Relaxed surfaces of Zn2InSbN4 (Pmn21)

Miller indices refer to the conventional cell with roughly a = 6.8 Å, b = 5.8 Å, c = 5.5 Å. A slab's termination, or an adsorbate's site, needn't be the most stable one. Unless it was free, the lattice is the bulk crystal's, which may come from another functional.

A (010) slab (4 In, 16 N, 4 Sb and 8 Zn atoms), relaxed in r2SCAN+rVV10:
32
Lattice="5.4615 0 0 0 6.7695 0 0 0 24.0492" pbc="T T F"
N 3.451 1.617 7.187
N 3.451 5.152 7.187
Zn 5.34 1.668 7.513
Zn 5.34 5.102 7.513
N 0.755 0 8.073
Sb 2.764 0 8.059
In 2.746 3.385 8.077
N 0.589 3.385 8.237
N 3.3 0 10.029
In 5.457 0 10.171
N 3.459 3.385 10.184
Sb 5.448 3.385 10.185
Zn 2.752 1.683 11.022
Zn 2.752 5.086 11.022
N 0.714 1.78 11.102
N 0.714 4.989 11.102
N 3.444 1.604 12.947
N 3.444 5.165 12.947
Zn 0.021 1.702 13.027
Zn 0.021 5.068 13.027
N 0.728 0 13.865
Sb 2.717 0 13.864
In 2.726 3.385 13.879
N 0.57 3.385 14.02
N 3.32 0 15.812
In 0.015 0 15.972
Sb 0.033 3.385 15.99
N 3.486 3.385 15.976
Zn 2.609 1.717 16.536
Zn 2.609 5.053 16.536
N 0.72 1.767 16.863
N 0.72 5.002 16.863

A (120) slab (8 In, 32 N, 8 Sb and 16 Zn atoms), relaxed in r2SCAN+rVV10:
64
Lattice="5.4615 0 0 0 14.7214 0 0 0 25.8579" pbc="T T F"
N 3.462 0.688 7.163
N 0.57 2.735 7.427
Zn 5.353 0.903 7.468
In 2.635 2.563 7.519
N 3.46 12.439 8.451
N 0.755 14.277 8.628
Sb 2.762 14.258 8.624
Zn 5.348 12.531 8.79
Sb 0.037 3.618 9.148
N 3.49 3.569 9.18
N 0.722 5.415 9.402
Zn 2.608 5.268 9.633
N 3.452 9.206 9.822
In 2.748 11.183 9.985
Zn 5.346 9.379 10.101
N 0.593 11.247 10.132
N 3.299 0.357 10.415
In 0.005 0.431 10.554
Zn 2.733 2.3 10.689
N 0.694 2.436 10.674
Zn 0.02 6.192 11.069
N 3.454 6.263 11.093
N 0.753 8.087 11.28
Sb 2.75 8.119 11.296
N 3.459 12.005 11.921
Sb 5.452 12.01 11.925
Zn 2.755 13.909 12.007
N 0.711 13.854 12.113
N 3.441 3.001 12.461
Zn 0.032 3.12 12.465
In 2.737 5.031 12.69
N 0.578 5.076 12.75
N 3.309 8.802 13.108
In 0.006 8.847 13.168
Zn 2.763 10.758 13.393
N 0.71 10.877 13.397
N 3.442 0.024 13.745
N 0.728 1.874 13.937
Sb 2.721 1.868 13.933
Zn 0.024 14.691 13.851
Sb 0.019 5.759 14.561
N 3.484 5.791 14.578
N 0.724 7.615 14.765
Zn 2.751 7.686 14.789
N 3.425 11.442 15.184
Zn 0.003 11.579 15.168
In 2.736 13.447 15.304
N 0.569 13.521 15.443
N 3.324 2.631 15.726
Zn 2.615 4.499 15.757
In 0.017 2.695 15.873
N 0.722 4.672 16.036
Zn 5.338 8.61 16.225
N 3.452 8.463 16.456
N 0.759 10.309 16.678
Sb 2.768 10.261 16.71
Zn 2.617 1.347 17.068
Sb 0.031 14.341 17.234
N 3.486 14.322 17.23
N 0.729 1.439 17.407
In 5.366 11.315 18.339
N 3.301 11.144 18.43
Zn 2.622 12.975 18.39
N 0.731 13.19 18.695

A (230) slab (14 In, 56 N, 14 Sb and 28 Zn atoms), relaxed in r2SCAN+rVV10:
112
Lattice="5.4615 0 0 0 23.3687 0 0 0 27.7919" pbc="T T F"
N 3.459 0.408 7.176
N 0.569 2.478 7.228
In 2.634 2.311 7.341
Zn 5.35 0.658 7.459
Sb 0.035 3.541 8.843
N 3.457 20.959 8.791
N 0.752 22.806 8.753
Sb 2.759 22.787 8.755
N 3.489 3.495 8.877
N 0.722 5.355 8.931
N 3.461 9.142 8.908
N 0.565 11.202 8.92
In 2.632 11.053 9.022
Zn 5.346 21.088 9.118
Zn 2.607 5.22 9.182
Zn 5.358 9.378 9.185
N 3.297 0.436 10.44
Zn 2.732 2.394 10.523
N 0.692 2.527 10.481
Zn 0.022 6.306 10.505
N 3.456 6.367 10.529
N 0.743 8.206 10.52
Sb 2.738 8.22 10.511
Sb 0.037 12.27 10.537
N 3.449 17.899 10.536
In 2.746 19.883 10.46
In 0.002 0.521 10.569
N 3.488 12.224 10.573
N 0.719 14.087 10.573
N 0.59 19.962 10.596
Zn 2.605 13.966 10.823
Zn 5.343 18.102 10.791
Zn 0.019 15.054 12.139
N 0.751 16.961 12.118
Sb 2.748 16.995 12.131
N 3.439 3.286 12.197
Zn 0.023 3.401 12.176
N 3.309 9.182 12.192
Zn 2.73 11.153 12.225
N 0.691 11.279 12.192
N 3.452 15.127 12.153
Zn 2.754 22.825 12.157
In 2.744 5.318 12.275
N 0.585 5.371 12.307
In 0.015 9.26 12.303
N 3.456 20.92 12.288
Sb 5.448 20.923 12.291
N 0.711 22.775 12.26
N 3.441 0.482 13.775
N 0.742 2.327 13.765
Sb 2.74 2.345 13.817
Zn 0.017 0.431 13.878
Zn 2.748 8.23 13.913
N 3.439 12.051 13.902
Zn 0.031 12.167 13.889
N 0.576 14.146 13.941
In 2.735 14.096 13.886
In 0.004 17.934 13.906
N 3.307 17.884 13.85
Zn 2.762 19.862 13.903
N 0.708 19.978 13.89
Sb 0.009 6.316 13.974
N 3.473 6.334 14.027
N 0.71 8.179 14.017
In 0.013 3.343 15.517
N 3.316 3.29 15.485
N 3.441 9.255 15.532
N 0.725 11.11 15.504
Sb 2.718 11.106 15.501
In 2.745 22.77 15.488
Zn 2.754 5.26 15.616
N 0.708 5.375 15.595
Zn 0.023 9.204 15.635
N 0.722 16.902 15.639
N 3.422 20.751 15.6
Zn 5.46 20.877 15.567
N 0.578 22.848 15.6
Sb 0.017 15.035 15.661
N 3.482 15.068 15.674
Zn 2.749 16.976 15.653
Zn 2.613 13.928 17.001
Zn 5.336 18.064 16.969
In 2.732 8.14 17.223
N 3.321 12.068 17.196
N 3.45 17.943 17.219
N 0.758 19.806 17.219
Sb 0.008 0.441 17.281
N 3.474 0.455 17.272
N 0.725 2.294 17.263
Zn 2.752 2.355 17.287
N 3.423 6.134 17.31
Zn 0.001 6.267 17.269
In 0.016 12.147 17.332
N 0.718 14.131 17.256
Sb 2.768 19.76 17.255
N 0.566 8.225 17.352
Zn 5.338 3.441 18.61
Zn 2.627 22.651 18.607
Zn 2.615 10.942 18.674
In 5.363 20.977 18.769
N 3.453 3.306 18.861
Sb 2.766 5.12 18.949
N 0.759 5.166 18.915
N 3.295 20.828 18.872
N 0.73 22.888 18.884
Sb 0.029 9.243 19.037
N 3.483 9.223 19.039
N 0.726 11.071 19.001
Zn 2.619 8.003 20.333
In 5.365 6.35 20.451
N 3.3 6.183 20.564
N 0.728 8.253 20.616
